Relaxed structures: P6222 NbGe2(0001) on R-3m Sr3V2O8(0001)

4 cells of NbGe2(0001) on 3 of Sr3V2O8(0001), with [2-1-10] along [10-10]; the film is strained by −2.5% and −2.5% in the plane and +1.4% along its normal. The learned potential PET-MAD placed the film on the substrate, for up to three pairs of terminations. DFT then relaxed up to 6 Å on each side of the interface, with the rest of the substrate held and the rest of the film rigid, and the same atoms of each slab alone.

The interface (48 Ge, 24 Nb, 72 O, 27 Sr and 18 V atoms), relaxed in r2SCAN+rVV10:
189
Lattice="0 9.6626 0 -8.3681 -4.8313 0 0 0 46.08" pbc="T T F"
Sr -5.675 0.011 6.795
Sr -0.097 0.011 6.795
Sr -2.886 4.842 6.795
O -3.163 0.122 7.036
O -5.952 4.954 7.036
O -0.373 4.954 7.036
O -6.923 2.178 7.224
O -1.344 2.178 7.224
O -4.133 7.01 7.224
O -6.857 -2.105 7.424
O -4.067 2.726 7.424
O -1.278 7.558 7.424
V -5.629 -3.225 7.807
V -2.84 1.606 7.807
V -0.05 6.438 7.807
O -5.387 -0.157 9.074
O -8.177 4.674 9.074
O -2.598 4.674 9.074
Sr -2.954 -1.417 9.212
Sr -5.744 3.414 9.212
Sr -0.165 3.414 9.212
O -8.273 1.289 9.48
O -2.694 1.289 9.48
O -5.483 6.12 9.48
V -5.585 0.002 10.753
V -0.006 0.002 10.753
V -2.795 4.833 10.753
O -5.649 1.635 11.248
O -0.07 1.635 11.248
O -2.86 6.466 11.248
O -6.971 -0.84 11.285
O -4.181 3.991 11.285
O -1.392 8.823 11.285
O -4.212 -0.753 11.419
O -7.001 4.078 11.419
O -1.423 4.078 11.419
Sr -5.579 -3.221 11.892
Sr -2.789 1.61 11.892
Sr 0 6.442 11.892
Sr -2.789 -1.61 13.312
Sr -5.579 3.221 13.312
Sr 0 3.221 13.312
O -6.973 -4.026 13.91
O -5.579 -1.611 13.91
O -6.974 0.806 13.91
O -4.183 0.806 13.91
O -1.395 0.806 13.91
O -2.789 3.22 13.91
O -4.185 5.637 13.91
O -1.394 5.637 13.91
O 0 8.051 13.91
V -5.579 0 14.495
V 0 0 14.495
V -2.789 4.831 14.495
O -2.789 -1.61 15.722
O -5.579 3.221 15.722
O 0 3.221 15.722
Sr -5.579 -3.221 15.958
Sr -2.789 1.61 15.958
Sr 0 6.442 15.958
O -5.579 0 16.194
O 0 0 16.194
O -2.789 4.831 16.194
V -2.789 -1.61 17.421
V -5.579 3.221 17.421
V 0 3.221 17.421
O -6.973 -2.416 18.006
O -4.185 -2.416 18.006
O -2.789 0.001 18.006
O -6.974 2.415 18.006
O -4.183 2.415 18.006
O -1.395 2.415 18.006
O -5.579 4.832 18.006
O 0 4.832 18.006
O -1.394 7.247 18.006
Sr -5.579 0 18.604
Sr 0 0 18.604
Sr -2.789 4.831 18.604
Sr -5.579 -3.221 20.024
Sr -2.789 1.61 20.024
Sr 0 6.442 20.024
O -4.215 -0.882 20.526
O -1.46 -0.739 20.495
O -0.02 1.63 20.463
O -4.147 3.895 20.477
O -5.725 1.62 20.569
O -1.363 4.072 20.564
O -6.892 4.199 20.665
O -2.67 6.425 20.65
O -6.928 -0.828 20.77
V -2.788 -1.604 21.136
V -5.571 3.227 21.148
V -0.017 3.191 21.132
O -8.288 2.474 22.536
Sr -5.317 0.092 22.648
Sr -0.271 0.133 22.567
O -3.058 1.443 22.595
Sr -2.901 4.554 22.586
O -4.874 6.13 22.555
O -2.801 -1.345 22.806
O -0.246 2.925 22.773
O -5.276 3.149 22.811
V -5.495 6.325 24.136
V -0.025 6.63 24.096
O -1.437 5.714 24.224
O -7.046 0.802 24.331
V -2.804 1.574 24.314
O -6.907 5.42 24.273
O -5.761 -1.682 24.37
O -1.41 0.733 24.691
O -2.601 3.203 24.668
Sr -8.302 -1.381 25.008
Sr -5.75 3.247 25.102
Sr -2.78 7.856 25.1
O -4.092 0.93 25.389
O -4.397 5.735 25.415
O -0.051 7.793 25.434
Ge -7.095 -3.937 27.61
Ge -5.765 -1.644 27.615
Nb -4.209 0.828 27.573
Ge -2.756 3.255 27.633
Ge -1.49 5.498 27.618
Nb -4.29 5.641 27.645
Ge -1.451 0.749 27.718
Ge -6.967 0.825 27.712
Nb -0.069 8 27.678
Ge -2.815 -1.56 27.963
Ge -5.677 3.19 27.979
Nb -0.07 3.208 28.13
Ge -4.933 -0.421 29.979
Ge -3.557 2.019 29.979
Ge -7.753 4.438 29.995
Ge -4.912 4.424 30.049
Ge -3.594 6.841 30.033
Ge -0.75 6.806 29.99
Nb -6.361 -2.812 30.102
Ge -7.718 -0.321 30.135
Ge -0.79 1.912 30.139
Nb -2.152 4.411 30.128
Nb -2.152 -0.428 30.199
Nb -6.347 2.016 30.19
Ge -7.748 -2.851 32.374
Ge -4.934 -2.8 32.368
Nb -6.332 -0.414 32.387
Ge -3.593 -0.436 32.377
Ge -0.728 -0.399 32.39
Ge -7.771 1.989 32.387
Ge -4.912 2.025 32.375
Nb -2.17 2.004 32.39
Nb -6.339 4.418 32.361
Ge -3.57 4.39 32.381
Ge -0.748 4.439 32.379
Nb -2.165 6.835 32.353
Ge -7.071 -4.04 34.662
Ge -5.615 -1.619 34.66
Ge -2.887 -1.624 34.662
Ge -7.071 0.791 34.662
Nb -4.252 0.794 34.66
Ge -1.431 0.796 34.66
Ge -5.615 3.212 34.66
Ge -2.887 3.207 34.662
Nb -0.068 3.209 34.66
Nb -4.252 5.625 34.66
Ge -1.431 5.628 34.66
Nb -0.068 8.041 34.66
Nb -6.345 -2.829 36.9
Nb -2.161 -0.413 36.9
Nb -6.345 2.002 36.9
Nb -2.161 4.418 36.9
Ge -7.776 -0.394 36.96
Ge -4.913 -0.437 36.958
Ge -3.592 2.021 36.96
Ge -0.729 1.979 36.958
Ge -7.776 4.437 36.96
Ge -4.913 4.394 36.958
Ge -0.729 6.81 36.958
Ge -3.592 6.853 36.96
Nb -6.343 -0.41 39.107
Nb -2.159 2.006 39.107
Nb -6.343 4.421 39.107
Nb -2.159 6.837 39.107
Ge -7.702 -2.812 39.328
Ge -4.991 -2.838 39.33
Ge -3.518 -0.396 39.328
Ge -0.807 -0.422 39.33
Ge -7.702 2.02 39.328
Ge -4.991 1.994 39.33
Ge -3.518 4.436 39.328
Ge -0.807 4.41 39.33

The strained slab of P6222 NbGe2(0001) alone (48 Ge and 24 Nb atoms), relaxed in r2SCAN+rVV10:
72
Lattice="0 9.6626 0 -8.3681 -4.8313 0 0 0 25.6" pbc="T T F"
Ge -6.981 -3.986 6.965
Ge -5.696 -1.683 6.963
Ge -2.797 -1.57 6.965
Ge -1.512 0.732 6.963
Ge -6.981 0.846 6.965
Ge -5.696 3.148 6.963
Ge -2.797 3.261 6.965
Ge -1.512 5.563 6.963
Nb -4.247 0.788 7.207
Nb -0.063 3.204 7.207
Nb -4.247 5.62 7.207
Nb -0.063 8.035 7.207
Ge -4.945 -0.475 9.328
Ge -7.732 -0.366 9.328
Ge -0.761 1.941 9.328
Ge -3.548 2.05 9.328
Ge -4.945 4.357 9.328
Ge -7.732 4.466 9.328
Ge -0.761 6.772 9.328
Ge -3.548 6.881 9.328
Nb -6.339 -2.836 9.424
Nb -2.154 -0.42 9.424
Nb -6.339 1.996 9.424
Nb -2.154 4.411 9.424
Ge -7.761 -2.85 11.649
Ge -4.915 -2.82 11.648
Ge -3.577 -0.435 11.649
Ge -0.731 -0.404 11.648
Ge -7.761 1.981 11.649
Ge -4.915 2.011 11.648
Ge -3.577 4.397 11.649
Ge -0.731 4.427 11.648
Nb -6.338 -0.419 11.664
Nb -2.154 1.996 11.664
Nb -6.338 4.412 11.664
Nb -2.154 6.828 11.664
Ge -7.066 -4.045 13.939
Ge -5.61 -1.625 13.937
Ge -2.882 -1.63 13.939
Ge -7.066 0.786 13.939
Nb -4.247 0.788 13.937
Ge -1.426 0.791 13.937
Ge -5.61 3.207 13.937
Ge -2.882 3.201 13.939
Nb -0.063 3.204 13.937
Nb -4.247 5.62 13.937
Ge -1.426 5.622 13.937
Nb -0.063 8.035 13.937
Nb -6.34 -2.834 16.177
Ge -7.771 -0.4 16.237
Ge -4.908 -0.442 16.235
Nb -2.156 -0.419 16.177
Nb -6.34 1.997 16.177
Ge -3.587 2.016 16.237
Ge -0.724 1.973 16.235
Ge -7.771 4.432 16.237
Ge -4.908 4.389 16.235
Nb -2.156 4.413 16.177
Ge -3.587 6.847 16.237
Ge -0.724 6.804 16.235
Nb -6.338 -0.415 18.384
Nb -2.154 2 18.384
Nb -6.338 4.416 18.384
Nb -2.154 6.832 18.384
Ge -7.697 -2.817 18.605
Ge -4.986 -2.843 18.607
Ge -3.513 -0.401 18.605
Ge -0.802 -0.427 18.607
Ge -7.697 2.014 18.605
Ge -4.986 1.988 18.607
Ge -3.513 4.43 18.605
Ge -0.802 4.404 18.607
